Relaxed structures from a DFT study of WOF4 (I4)

They can include metastable forms and reference structures, such as a clean host or a free molecule. Learned potentials proposed many of the starting structures, and made any amorphous part.

A crystal (WOF4), relaxed in rev-vdW-DF2:
{"group": "C2/m", "cell": {"a": 9.473, "b": 14.055, "c": 5.17, "beta": 94.84}, "sites": [["F", "4i", 0.1396, 0, 0.9386], ["F", "4i", 0.15, 0.5, 0.4198], ["F", "8j", 0.1068, 0.1931, 0.8184], ["F", "8j", 0.1154, 0.2847, 0.3782], ["F", "8j", 0.1406, 0.4068, 0.8561], ["O", "8j", 0.1209, 0.0955, 0.3802], ["W", "4h", 0, 0.1903, 0.5], ["W", "4i", 0.2421, 0, 0.2635]]}

A crystal (WOF4), relaxed in rev-vdW-DF2:
{"group": "I4", "cell": {"a": 6.593, "c": 3.98}, "sites": [["F", "8c", 0.0809, 0.2659, 0.9245], ["O", "2a", 0, 0, 0.4382], ["W", "2a", 0, 0, 0.0029]]}
